Relaxed crystal structures

CuVMoO6 (P-1), relaxed in r2SCAN+U+rVV10:
{"group": "P-1", "cell": {"a": 7.252, "b": 5.036, "c": 6.506, "alpha": 69.03, "beta": 89.76, "gamma": 69.07}, "sites": [["Cu", "2i", 0.2755, -0.0106, -0.0132], ["V", "2i", 0.3451, 0.6217, 0.6504], ["Mo", "2i", 0.8385, 0.639, 0.6521], ["O", "2i", 0.2617, 0.951, 0.6996], ["O", "2i", 0.7599, 0.9591, 0.7274], ["O", "2i", 0.4158, 0.3341, 0.8915], ["O", "2i", 0.9135, 0.3281, 0.8992], ["O", "2i", 0.4051, 0.3808, 0.4388], ["O", "2i", 0.904, 0.3845, 0.4341]]}

CuVMoO6 (C2/m), relaxed in r2SCAN+U+rVV10:
{"group": "C2/m", "cell": {"a": 12.8, "b": 3.661, "c": 9.337, "beta": 110.33}, "sites": [["Cu", "4i", 0.7417, 0, 0.7683], ["Mo", "4i", 0.0781, 0.5, 0.3859], ["V", "4i", 0.9275, 0, 0.1063], ["O", "4i", 0.1046, 0.5, 0.5855], ["O", "4i", 0.2054, 0.5, 0.3653], ["O", "4i", 0.9711, 0.5, 0.1613], ["O", "4i", 0.8932, 0, 0.916], ["O", "4i", 0.81, 0, 0.1399], ["O", "4i", 0.0358, 0, 0.3429]]}

CuV2O6 (P-1), relaxed in r2SCAN+U+rVV10:
{"group": "P-1", "cell": {"a": 3.543, "b": 9.231, "c": 12.676, "alpha": 90.96, "beta": 88.15, "gamma": 100.49}, "sites": [["Cu", "2i", 0.1605, 0.3103, 0.118], ["Cu", "2i", 0.4745, 0.9413, 0.3307], ["V", "2i", 0.9913, 0.9508, 0.1223], ["V", "2i", 0.3585, 0.6703, 0.1116], ["V", "2i", 0.3001, 0.5803, 0.3594], ["V", "2i", 0.673, 0.2927, 0.3474], ["O", "2i", 0.0582, 0.1156, 0.0619], ["O", "2i", 0.2677, 0.5049, 0.1695], ["O", "2i", 0.9988, 0.9822, 0.2544], ["O", "2i", 0.3724, 0.6394, 0.9823], ["O", "2i", 0.8844, 0.728, 0.1258], ["O", "2i", 0.4658, 0.902, 0.1056], ["O", "2i", 0.3818, 0.7435, 0.2884], ["O", "2i", 0.5666, 0.1213, 0.3998], ["O", "2i", 0.3138, 0.6374, 0.4794], ["O", "2i", 0.691, 0.2606, 0.2175], ["O", "2i", 0.1959, 0.3509, 0.364], ["O", "2i", 0.7757, 0.5233, 0.3392]]}

CuV2O6 (P-1), relaxed in r2SCAN+U:
{"group": "P-1", "cell": {"a": 3.55, "b": 9.249, "c": 12.955, "alpha": 90.85, "beta": 87.92, "gamma": 100.41}, "sites": [["Cu", "2i", 0.1636, 0.3118, 0.1174], ["Cu", "2i", 0.4778, 0.944, 0.3276], ["V", "2i", 0.9949, 0.952, 0.1239], ["V", "2i", 0.3644, 0.6718, 0.1098], ["V", "2i", 0.3038, 0.584, 0.3614], ["V", "2i", 0.6807, 0.2971, 0.3437], ["O", "2i", 0.0605, 0.1157, 0.0645], ["O", "2i", 0.2726, 0.5071, 0.1663], ["O", "2i", 1.0017, 0.9836, 0.2528], ["O", "2i", 0.3789, 0.6413, 0.9835], ["O", "2i", 0.889, 0.7297, 0.1249], ["O", "2i", 0.4696, 0.9028, 0.1066], ["O", "2i", 0.3847, 0.7451, 0.2901], ["O", "2i", 0.5713, 0.125, 0.3932], ["O", "2i", 0.315, 0.6398, 0.4787], ["O", "2i", 0.7008, 0.267, 0.2165], ["O", "2i", 0.2007, 0.3544, 0.3621], ["O", "2i", 0.7798, 0.5261, 0.3408]]}

CuV2O6 (C2/m), relaxed in r2SCAN+U+rVV10:
{"group": "C2/m", "cell": {"a": 9.148, "b": 3.513, "c": 6.392, "beta": 111.36}, "sites": [["Cu", "2a", 0, 0, 0], ["V", "4i", 0.1901, 0, 0.6549], ["O", "4i", 0.0264, 0, 0.7208], ["O", "4i", 0.3419, 0, 0.8947], ["O", "4i", 0.3078, 0, 0.4327]]}

CuV2O6 (Pbcn), relaxed in r2SCAN+U+rVV10:
{"group": "Pbcn", "cell": {"a": 13.427, "b": 5.566, "c": 4.759}, "sites": [["Cu", "4c", 0, 0.1722, 0.25], ["V", "8d", 0.1628, 0.321, 0.764], ["O", "8d", 0.0985, 0.3954, 0.4598], ["O", "8d", 0.0823, 0.1344, 0.9262], ["O", "8d", 0.2528, 0.1291, 0.6135]]}
